Relaxed structures from a DFT study of CoCl2 adsorbed on Si-terminated CoSi2(111)

They can include metastable forms and reference structures, such as a clean host or a free molecule. Learned potentials proposed many of the starting structures, and made any amorphous part.

A slab (Cl2Co37Si72), relaxed in rev-vdW-DF2 with the first 54 atoms held:
111
Lattice="11.3475 0 0 -5.6737 9.8272 0 0 0 25" pbc="T T F"
Si 0 2.184 6
Si 3.783 2.184 6
Si 7.565 2.184 6
Si -1.891 5.46 6
Si 1.891 5.46 6
Si 5.674 5.46 6
Si -3.782 8.735 6
Si 0 8.735 6
Si 3.783 8.735 6
Co 1.891 1.092 6.772
Co 5.674 1.092 6.772
Co 9.456 1.092 6.772
Co 0 4.368 6.772
Co 3.783 4.368 6.772
Co 7.565 4.368 6.772
Co -1.891 7.643 6.772
Co 1.891 7.643 6.772
Co 5.674 7.643 6.772
Si 0 0 7.544
Si 3.783 0 7.544
Si 7.565 0 7.544
Si -1.891 3.276 7.544
Si 1.891 3.276 7.544
Si 5.674 3.276 7.544
Si -3.783 6.552 7.544
Si 0 6.552 7.544
Si 3.783 6.552 7.544
Si 1.891 1.092 9.088
Si 5.674 1.092 9.088
Si 9.456 1.092 9.088
Si 0 4.368 9.088
Si 3.783 4.368 9.088
Si 7.565 4.368 9.088
Si -1.891 7.643 9.088
Si 1.891 7.643 9.088
Si 5.674 7.643 9.088
Co 0 0 9.861
Co 3.783 0 9.861
Co 7.565 0 9.861
Co -1.891 3.276 9.861
Co 1.891 3.276 9.861
Co 5.674 3.276 9.861
Co -3.783 6.552 9.861
Co 0 6.552 9.861
Co 3.783 6.552 9.861
Si 0 2.184 10.633
Si 3.783 2.184 10.633
Si 7.565 2.184 10.633
Si -1.891 5.46 10.633
Si 1.891 5.46 10.633
Si 5.674 5.46 10.633
Si -3.782 8.735 10.633
Si 0 8.735 10.633
Si 3.783 8.735 10.633
Si -1.861 3.253 12.196
Si 1.919 3.255 12.195
Si 5.703 3.257 12.196
Si -3.758 6.536 12.196
Si 0.03 6.532 12.192
Si 3.806 6.531 12.179
Si -5.644 9.811 12.183
Si -1.864 9.809 12.195
Si 1.915 9.808 12.177
Co 0.029 2.161 12.949
Co 3.808 2.165 12.942
Co -1.868 5.442 12.935
Co 1.916 5.442 12.941
Co 5.693 5.446 12.947
Co -3.761 8.724 12.945
Co 0.026 8.717 12.942
Co 3.806 8.72 12.918
Co 7.59 2.16 12.95
Si 1.911 1.077 13.723
Si 5.698 1.071 13.712
Si 9.476 1.081 13.713
Si 0.017 4.351 13.703
Si 3.8 4.358 13.71
Si 7.583 4.353 13.7
Si -1.875 7.63 13.703
Si 1.909 7.627 13.704
Si 5.696 7.628 13.71
Si 3.801 2.166 15.249
Si 3.798 8.719 15.157
Si 0.012 2.155 15.268
Si 7.6 2.158 15.275
Si -1.872 5.441 15.259
Si 1.901 5.448 15.259
Si 5.691 5.461 15.274
Si -3.778 8.718 15.263
Si 0.02 8.709 15.261
Co 9.475 1.025 16.019
Co 1.914 1.077 16.04
Co 5.691 1.075 16.017
Co 0.017 4.348 16.002
Co 3.798 4.35 16.014
Co 7.576 4.35 15.993
Co -1.878 7.629 16
Co 1.936 7.64 16.005
Co 5.645 7.655 16.016
Si 1.907 3.267 16.679
Si 5.683 3.261 16.678
Si 9.467 3.254 16.661
Si 0.021 6.544 16.682
Si 7.568 6.544 16.658
Si -1.872 9.812 16.681
Si 0.073 0.022 16.811
Si 7.516 0.012 16.801
Si 3.787 6.466 16.799
Co 3.819 8.733 17.485
Cl 8.041 0.035 18.962
Cl 4.083 6.916 18.96

A slab (Cl2Co37Si72), relaxed in rev-vdW-DF2 with the first 54 atoms held:
111
Lattice="11.3475 0 0 -5.6737 9.8272 0 0 0 25" pbc="T T F"
Si 0 2.184 6
Si 3.783 2.184 6
Si 7.565 2.184 6
Si -1.891 5.46 6
Si 1.891 5.46 6
Si 5.674 5.46 6
Si -3.782 8.735 6
Si 0 8.735 6
Si 3.783 8.735 6
Co 1.891 1.092 6.772
Co 5.674 1.092 6.772
Co 9.456 1.092 6.772
Co 0 4.368 6.772
Co 3.783 4.368 6.772
Co 7.565 4.368 6.772
Co -1.891 7.643 6.772
Co 1.891 7.643 6.772
Co 5.674 7.643 6.772
Si 0 0 7.544
Si 3.783 0 7.544
Si 7.565 0 7.544
Si -1.891 3.276 7.544
Si 1.891 3.276 7.544
Si 5.674 3.276 7.544
Si -3.783 6.552 7.544
Si 0 6.552 7.544
Si 3.783 6.552 7.544
Si 1.891 1.092 9.088
Si 5.674 1.092 9.088
Si 9.456 1.092 9.088
Si 0 4.368 9.088
Si 3.783 4.368 9.088
Si 7.565 4.368 9.088
Si -1.891 7.643 9.088
Si 1.891 7.643 9.088
Si 5.674 7.643 9.088
Co 0 0 9.861
Co 3.783 0 9.861
Co 7.565 0 9.861
Co -1.891 3.276 9.861
Co 1.891 3.276 9.861
Co 5.674 3.276 9.861
Co -3.783 6.552 9.861
Co 0 6.552 9.861
Co 3.783 6.552 9.861
Si 0 2.184 10.633
Si 3.783 2.184 10.633
Si 7.565 2.184 10.633
Si -1.891 5.46 10.633
Si 1.891 5.46 10.633
Si 5.674 5.46 10.633
Si -3.782 8.735 10.633
Si 0 8.735 10.633
Si 3.783 8.735 10.633
Si -1.86 3.258 12.185
Si 1.918 3.273 12.182
Si 5.697 3.257 12.185
Si -3.755 6.541 12.189
Si 0.023 6.542 12.183
Si 3.812 6.539 12.184
Si -5.655 9.799 12.2
Si -1.855 9.8 12.199
Si 1.919 9.802 12.195
Co 0.031 2.166 12.932
Co 3.8 2.166 12.932
Co 7.589 2.168 12.919
Co -1.864 5.448 12.929
Co 5.696 5.447 12.926
Co 1.914 5.473 12.941
Co -3.757 8.72 12.95
Co 0.035 8.707 12.974
Co 3.795 8.705 12.973
Si 1.911 1.085 13.727
Si 5.691 1.082 13.702
Si 9.477 1.08 13.699
Si 0.016 4.347 13.698
Si 3.806 4.349 13.699
Si 7.584 4.356 13.69
Si -1.873 7.625 13.731
Si 5.695 7.625 13.727
Si 1.911 7.647 13.796
Si 7.586 2.189 15.217
Si -1.871 5.426 15.226
Si 5.697 5.427 15.225
Si 1.911 5.467 15.167
Si 0.02 2.168 15.25
Si 3.803 2.169 15.252
Si -3.759 8.718 15.262
Si 0.04 8.705 15.296
Si 3.785 8.704 15.297
Co 1.911 1.087 16.048
Co 5.689 1.074 15.999
Co 9.48 1.075 15.996
Co 0.059 4.339 15.996
Co 3.765 4.343 15.996
Co 7.586 4.357 15.993
Co 5.696 7.63 16.044
Co -1.869 7.63 16.051
Co 1.912 7.618 16.206
Si 0.025 -0.001 16.688
Si 3.791 0 16.696
Si 7.584 0.098 16.656
Si -1.87 3.266 16.667
Si 5.686 3.269 16.667
Si -3.766 6.526 16.693
Si -0.129 6.456 16.773
Si 3.949 6.461 16.774
Si 1.909 3.2 16.877
Co 1.912 5.509 17.446
Cl 1.887 7.564 18.591
Cl 1.913 3.818 19.047
